Relaxed crystal structures

Na2S (P63/mmc), relaxed in r2SCAN+rVV10:
{"group": "P6_3/mmc", "cell": {"a": 4.617, "c": 6.418}, "sites": [["Na", "2a", 0, 0, 0], ["Na", "2c", "1/3", "2/3", 0.25], ["S", "2d", "1/3", "2/3", 0.75]]}

NaBC (P63/mmc), relaxed in r2SCAN+rVV10:
{"group": "P6_3/mmc", "cell": {"a": 2.805, "c": 8.277}, "sites": [["Na", "2a", 0, 0, 0], ["B", "2c", "1/3", "2/3", 0.25], ["C", "2d", "1/3", "2/3", 0.75]]}

NaBeN (P63/mmc), relaxed in r2SCAN+rVV10:
{"group": "P6_3/mmc", "cell": {"a": 2.935, "c": 7.908}, "sites": [["Na", "2a", 0, 0, 0], ["Be", "2c", "1/3", "2/3", 0.25], ["N", "2d", "1/3", "2/3", 0.75]]}

NaBC (P-6m2), relaxed in r2SCAN+rVV10:
{"group": "P-6m2", "cell": {"a": 2.804, "c": 4.146}, "sites": [["Na", "1a", 0, 0, 0], ["B", "1d", "1/3", "2/3", 0.5], ["C", "1f", "2/3", "1/3", 0.5]]}

NaBC (R3m), relaxed in r2SCAN+rVV10:
{"group": "R3m", "cell": {"a": 2.809, "c": 13.075}, "sites": [["Na", "3a", 0, 0, 0], ["C", "3a", 0, 0, 0.1821], ["B", "3a", 0, 0, 0.512]]}
